Relaxed structures from a DFT study of Sb on In's site in InP (F-43m)

They can include metastable forms, forms that only their symmetry keeps from distorting, and reference structures, such as a clean host or a free molecule. Many lattices were held, and may come from another functional. Learned potentials proposed many of the starting structures, and made any amorphous part.

A supercell with the defect (107 In, 108 P and 1 Sb atoms), relaxed in r2SCAN:
216
Lattice="0 0 17.7201 0 17.7203 0 -17.7203 0 0" pbc="T T T"
In -8.862 2.956 0.001
In -2.967 2.967 0.019
In -17.718 5.912 0.002
In -11.794 5.925 -0.001
In -5.91 5.91 0.003
In -14.763 8.862 0
In -8.858 8.858 0
In -2.956 8.862 0.001
In -11.802 11.801 0
In -5.926 11.793 -0.001
In -0.002 11.814 -0.002
In -3 14.723 -0.001
In -8.862 14.763 0
Sb -17.691 17.69 0.03
In -5.913 17.718 0.002
P -10.337 1.477 1.477
P -4.44 1.476 1.483
P -7.387 4.433 1.478
P -1.476 4.44 1.483
P -13.26 4.46 1.486
P -16.242 7.387 1.479
P -10.33 7.394 1.484
P -4.433 7.387 1.478
P -13.292 10.34 1.478
P -7.394 10.33 1.484
P -1.477 10.337 1.477
P -16.25 13.3 1.471
P -10.34 13.291 1.478
P -4.461 13.259 1.486
P -13.3 16.249 1.471
P -7.387 16.241 1.479
P -16.169 1.594 1.551
P -1.595 16.167 1.554
In -14.771 11.82 2.949
In -11.82 14.771 2.949
In -14.748 0.013 2.972
In -8.862 0.001 2.957
In -3.001 0.003 2.997
In -11.808 2.956 2.956
In -5.915 2.958 2.958
In -0.003 2.999 2.996
In -14.764 5.912 2.956
In -8.859 5.909 2.958
In -2.958 5.915 2.958
In -11.816 8.866 2.957
In -5.91 8.859 2.958
In -0.001 8.862 2.957
In -8.866 11.815 2.957
In -2.957 11.808 2.957
In -0.014 14.746 2.974
In -5.913 14.764 2.957
P -13.272 1.483 4.448
P -7.387 1.477 4.435
P -1.48 1.479 4.432
P -10.335 4.433 4.434
P -4.431 4.431 4.432
P -13.287 7.387 4.433
P -7.384 7.383 4.435
P -1.477 7.387 4.434
P -16.242 10.34 4.429
P -10.339 10.338 4.432
P -4.433 10.334 4.435
P -13.293 13.293 4.427
P -7.388 13.287 4.434
P -1.484 13.27 4.45
P -16.249 16.249 4.42
P -10.34 16.242 4.429
P -16.235 4.46 4.46
P -4.461 16.234 4.461
In -11.802 0 5.918
In -5.926 0.002 5.927
In -0.002 0.001 5.906
In -14.764 2.956 5.912
In -8.858 2.958 5.91
In -2.956 2.956 5.912
In -11.812 5.91 5.908
In -5.907 5.907 5.91
In -0.001 5.925 5.926
In -14.764 8.866 5.905
In -8.862 8.862 5.907
In -2.958 8.858 5.91
In -11.815 11.815 5.905
In -5.91 11.812 5.908
In 0 11.801 5.919
In -14.771 14.771 5.9
In -8.866 14.764 5.905
In -2.957 14.764 5.912
P -16.243 1.477 7.383
P -10.33 1.48 7.39
P -4.433 1.478 7.386
P -13.286 4.433 7.386
P -7.381 4.431 7.387
P -1.478 4.433 7.386
P -16.237 7.394 7.39
P -10.335 7.384 7.385
P -4.431 7.381 7.387
P -13.288 10.339 7.381
P -7.384 10.335 7.385
P -1.481 10.33 7.391
P -16.242 13.292 7.38
P -10.339 13.288 7.382
P -4.433 13.285 7.386
P -13.292 16.242 7.38
P -7.394 16.236 7.391
P -1.477 16.243 7.383
In -14.763 0.001 8.858
In -8.858 0 8.863
In -2.956 -0.001 8.859
In -11.811 2.958 8.862
In -5.904 2.956 8.864
In 0 2.956 8.858
In -14.762 5.909 8.861
In -8.859 5.906 8.861
In -2.956 5.904 8.864
In -11.814 8.862 8.858
In -5.907 8.859 8.862
In 0.001 8.857 8.863
In -14.764 11.816 8.854
In -8.862 11.814 8.859
In -2.958 11.811 8.863
In -11.816 14.764 8.854
In -5.91 14.762 8.862
In -0.001 14.763 8.858
P -13.286 1.477 10.333
P -7.383 1.478 10.338
P -1.476 1.476 10.335
P -16.242 4.433 10.333
P -10.333 4.43 10.339
P -4.428 4.428 10.342
P -13.285 7.383 10.337
P -7.382 7.382 10.338
P -1.478 7.383 10.337
P -16.236 10.33 10.326
P -10.335 10.335 10.336
P -4.431 10.333 10.339
P -13.287 13.287 10.333
P -7.383 13.285 10.337
P -1.477 13.286 10.333
P -16.241 16.241 10.333
P -10.33 16.236 10.326
P -4.433 16.242 10.333
In -11.793 0.002 11.794
In -14.762 2.958 11.805
In -8.857 2.956 11.816
In -2.951 2.951 11.815
In -17.717 5.91 11.811
In -11.81 5.907 11.813
In -5.906 5.906 11.815
In -14.762 8.859 11.811
In -8.859 8.859 11.814
In -2.956 8.857 11.816
In -11.812 11.812 11.811
In -5.907 11.81 11.813
In -0.001 11.794 11.795
In -14.764 14.764 11.807
In -8.859 14.762 11.811
In -2.957 14.763 11.806
In -17.718 17.718 11.808
In -5.909 17.717 11.811
P -16.237 1.477 13.28
P -10.334 1.478 13.287
P -4.432 1.474 13.288
P -13.288 4.432 13.289
P -7.378 4.428 13.292
P -1.474 4.433 13.287
P -16.242 7.387 13.287
P -10.333 7.381 13.289
P -4.428 7.378 13.292
P -13.286 10.334 13.287
P -7.381 10.333 13.29
P -1.478 10.334 13.287
P -16.234 13.259 13.259
P -10.334 13.286 13.287
P -4.431 13.289 13.289
P -13.259 16.234 13.259
P -7.387 16.242 13.288
P -1.476 16.238 13.281
In -14.724 0.002 14.72
In -0.002 14.723 14.72
In -8.862 0 14.764
In -17.702 2.966 14.755
In -11.808 2.956 14.764
In -5.905 2.951 14.769
In -14.762 5.915 14.762
In -8.857 5.904 14.764
In -2.951 5.905 14.769
In -11.81 8.858 14.762
In -5.904 8.857 14.764
In 0 8.862 14.764
In -14.763 11.808 14.763
In -8.858 11.811 14.762
In -2.956 11.809 14.764
In -11.808 14.763 14.763
In -5.914 14.763 14.763
In -2.965 17.703 14.756
P -16.168 16.168 16.126
P -13.289 1.48 16.24
P -7.385 1.476 16.244
P -1.503 1.504 16.219
P -16.237 4.44 16.243
P -10.334 4.433 16.242
P -4.433 4.433 16.245
P -13.286 7.387 16.243
P -7.383 7.383 16.242
P -1.476 7.385 16.244
P -16.243 10.337 16.243
P -10.33 10.33 16.24
P -4.433 10.334 16.242
P -13.271 13.271 16.237
P -7.387 13.286 16.243
P -1.48 13.288 16.241
P -10.337 16.243 16.243
P -4.439 16.237 16.245
In -11.814 0.002 17.718
In -14.724 3 17.717
In -14.748 14.747 17.707

A supercell with the defect (107 In, 108 P and 1 Sb atoms, charge +2), relaxed in r2SCAN:
216
Lattice="0 0 17.7201 0 17.7203 0 -17.7203 0 0" pbc="T T T"
In -11.823 0 0.001
In -8.86 2.963 0
In -17.716 5.908 -0.002
In -2.955 8.852 0.001
In -17.712 11.815 0.001
P -16.242 1.479 1.478
P -10.323 1.463 1.472
P -4.431 1.501 1.476
P -13.287 4.427 1.479
P -7.386 4.437 1.474
P -1.474 4.432 1.479
P -16.248 7.387 1.479
P -10.34 7.381 1.478
P -4.428 7.377 1.475
P -13.292 10.334 1.478
P -7.384 10.312 1.477
P -1.49 10.35 1.472
P -16.237 13.288 1.475
P -10.362 13.29 1.476
P -4.453 13.311 1.501
P -13.297 16.246 1.474
P -7.362 16.221 1.497
P -1.453 16.243 1.476
In -2.929 0.026 2.896
In -8.888 11.788 2.896
In -14.767 0.005 2.954
In -8.885 0.026 3.009
In -11.811 2.951 2.955
In -5.907 2.981 2.953
In -0.005 2.95 2.952
In -14.767 5.907 2.954
In -8.865 5.906 2.954
In -2.949 5.906 2.954
In -5.906 8.833 2.955
In -11.811 8.864 2.952
In -0.003 8.863 2.958
In -14.766 11.809 2.954
In -2.927 11.786 3.01
In -17.693 14.767 2.954
In -11.841 14.768 2.953
Sb -5.907 14.767 2.953
P -13.292 1.48 4.428
P -7.383 1.5 4.43
P -1.491 1.461 4.434
P -16.247 4.425 4.428
P -10.34 4.432 4.428
P -4.428 4.435 4.432
P -13.286 7.386 4.428
P -7.385 7.377 4.433
P -1.473 7.381 4.429
P -16.241 10.333 4.429
P -4.428 10.313 4.432
P -10.322 10.351 4.434
P -13.296 13.288 4.432
P -7.359 13.311 4.408
P -1.452 13.288 4.431
P -16.237 16.246 4.433
P -10.36 16.244 4.429
P -4.451 16.218 4.408
In -17.713 -0.001 5.905
In -11.832 0.013 5.92
In -5.962 0.026 5.931
In -14.769 2.956 5.908
In -8.874 2.972 5.921
In -2.953 2.96 5.906
In -17.717 5.904 5.908
In -11.816 5.909 5.909
In -5.906 5.906 5.911
In -2.939 8.841 5.921
In -14.764 8.857 5.908
In -8.859 8.853 5.905
In -17.7 11.798 5.922
In -11.82 11.813 5.906
In -5.848 11.787 5.934
In -2.925 14.708 5.935
In -14.766 14.766 5.911
In -8.887 14.822 5.932
P -16.245 1.476 7.383
P -10.339 1.479 7.385
P -4.426 1.462 7.369
P -13.291 4.431 7.382
P -7.381 4.432 7.386
P -1.477 4.428 7.382
P -16.242 7.382 7.383
P -10.336 7.385 7.382
P -4.431 7.381 7.387
P -13.287 10.338 7.382
P -1.474 10.334 7.386
P -7.387 10.351 7.37
P -16.24 13.291 7.387
P -10.323 13.286 7.37
P -4.428 13.289 7.409
P -13.292 16.241 7.386
P -7.383 16.243 7.406
P -1.49 16.247 7.37
In -14.768 0.001 8.863
In -8.873 0.013 8.877
In -2.955 -0.001 8.868
In -11.819 2.959 8.866
In -5.908 2.95 8.855
In 0.002 2.956 8.862
In -14.766 5.906 8.864
In -8.862 5.908 8.864
In -2.952 5.904 8.863
In -17.715 8.855 8.865
In -11.815 8.859 8.862
In -5.903 8.864 8.856
In -14.764 11.812 8.863
In -8.859 11.815 8.868
In -2.938 11.798 8.88
In -11.811 14.768 8.855
In -5.907 14.768 8.887
In -0.002 14.763 8.857
P -13.292 1.476 10.337
P -7.382 1.479 10.338
P -1.478 1.476 10.335
P -16.244 4.43 10.336
P -10.336 4.431 10.337
P -4.432 4.426 10.333
P -13.289 7.384 10.336
P -7.382 7.388 10.333
P -1.477 7.382 10.338
P -16.242 10.337 10.338
P -10.336 10.338 10.335
P -4.431 10.334 10.339
P -13.286 13.292 10.334
P -7.385 13.288 10.343
P -1.473 13.291 10.34
P -16.247 16.242 10.333
P -10.339 16.242 10.338
P -4.427 16.245 10.344
In -17.717 0.002 11.812
In -11.818 0.003 11.815
In -5.906 0.005 11.814
In -14.767 2.955 11.813
In -8.863 2.958 11.815
In -2.952 2.956 11.812
In -17.717 5.906 11.814
In -11.816 5.907 11.813
In -5.906 5.907 11.812
In -14.766 8.856 11.814
In -8.862 8.857 11.812
In -2.952 8.857 11.816
In -17.718 11.812 11.817
In -11.816 11.812 11.812
In -5.906 11.809 11.814
In -14.767 14.766 11.813
In -8.865 14.766 11.813
In -2.949 14.766 11.814
P -16.243 1.476 13.289
P -10.336 1.476 13.291
P -4.432 1.48 13.288
P -13.29 4.43 13.29
P -7.382 4.427 13.293
P -1.478 4.431 13.289
P -16.244 7.384 13.291
P -10.337 7.383 13.288
P -4.432 7.386 13.294
P -13.291 10.338 13.289
P -7.381 10.334 13.288
P -1.478 10.338 13.293
P -16.247 13.292 13.295
P -10.34 13.292 13.288
P -4.428 13.288 13.285
P -13.287 16.242 13.293
P -7.386 16.246 13.283
P -1.474 16.242 13.288
In -2.94 0.014 14.747
In -8.874 11.8 14.747
In -5.908 14.768 14.739
In -14.765 0.003 14.762
In -8.86 0 14.757
In -17.715 2.959 14.761
In -11.814 2.954 14.766
In -5.905 2.951 14.769
In -14.767 5.906 14.764
In -8.863 5.905 14.762
In -2.952 5.909 14.764
In -11.819 8.854 14.761
In -5.908 8.864 14.769
In 0.001 8.859 14.765
In -14.769 11.812 14.764
In -2.954 11.814 14.76
In -11.811 14.765 14.769
In -0.005 14.768 14.769
P -13.289 1.476 16.244
P -1.475 1.479 16.241
P -16.243 4.431 16.244
P -10.336 4.429 16.243
P -4.432 4.432 16.24
P -13.291 7.383 16.243
P -7.382 7.382 16.241
P -1.478 7.385 16.245
P -16.245 10.338 16.245
P -10.339 10.335 16.241
P -13.292 13.292 16.24
P -7.384 13.291 16.219
P -16.242 16.242 16.241
P -4.431 16.244 16.22
P -7.389 1.464 16.256
P -4.425 10.35 16.257
P -1.49 13.285 16.257
P -10.325 16.25 16.255
In -17.703 0.014 17.706
In -5.851 0.027 17.693
In -14.765 2.958 17.717
In -2.94 2.973 17.706
In -11.818 5.904 17.717
In -5.906 5.907 17.716
In -8.875 8.842 17.706
In -14.768 8.856 17.718
In -11.833 11.799 17.706
In -5.965 11.786 17.692
In -8.889 14.711 17.692
In -14.767 14.766 17.716
In -2.928 14.823 17.693
